Relaxed crystal structures

CuCo4InSe8 (F-43m), relaxed in r2SCAN:
{"group": "F-43m", "cell": {"a": 10.216}, "sites": [["Cu", "4a", 0, 0, 0], ["Co", "16e", 0.6277, 0.6277, 0.6277], ["In", "4c", 0.25, 0.25, 0.25], ["Se", "16e", 0.3935, 0.3935, 0.3935], ["Se", "16e", 0.8612, 0.8612, 0.8612]]}

CuCo4InTe8 (F-43m), relaxed in r2SCAN:
{"group": "F-43m", "cell": {"a": 10.995}, "sites": [["Cu", "4a", 0, 0, 0], ["Co", "16e", 0.6272, 0.6272, 0.6272], ["In", "4c", 0.25, 0.25, 0.25], ["Te", "16e", 0.3938, 0.3938, 0.3938], ["Te", "16e", 0.8611, 0.8611, 0.8611]]}

AgCo4InSe8 (F-43m), relaxed in r2SCAN:
{"group": "F-43m", "cell": {"a": 10.342}, "sites": [["Ag", "4a", 0, 0, 0], ["Co", "16e", 0.6283, 0.6283, 0.6283], ["In", "4c", 0.25, 0.25, 0.25], ["Se", "16e", 0.3934, 0.3934, 0.3934], ["Se", "16e", 0.8564, 0.8564, 0.8564]]}

CuCo4GaSe8 (F-43m), relaxed in r2SCAN:
{"group": "F-43m", "cell": {"a": 10.075}, "sites": [["Cu", "4a", 0, 0, 0], ["Co", "16e", 0.6278, 0.6278, 0.6278], ["Ga", "4c", 0.25, 0.25, 0.25], ["Se", "16e", 0.3888, 0.3888, 0.3888], ["Se", "16e", 0.8617, 0.8617, 0.8617]]}

CuCo4InS8 (F-43m), relaxed in r2SCAN:
{"group": "F-43m", "cell": {"a": 9.678}, "sites": [["Cu", "4a", 0, 0, 0], ["Co", "16e", 0.6275, 0.6275, 0.6275], ["In", "4c", 0.25, 0.25, 0.25], ["S", "16e", 0.3939, 0.3939, 0.3939], ["S", "16e", 0.8611, 0.8611, 0.8611]]}

AgCo4GaSe8 (F-43m), relaxed in r2SCAN:
{"group": "F-43m", "cell": {"a": 10.213}, "sites": [["Ag", "4a", 0, 0, 0], ["Co", "16e", 0.6283, 0.6283, 0.6283], ["Ga", "4c", 0.25, 0.25, 0.25], ["Se", "16e", 0.3888, 0.3888, 0.3888], ["Se", "16e", 0.8567, 0.8567, 0.8567]]}
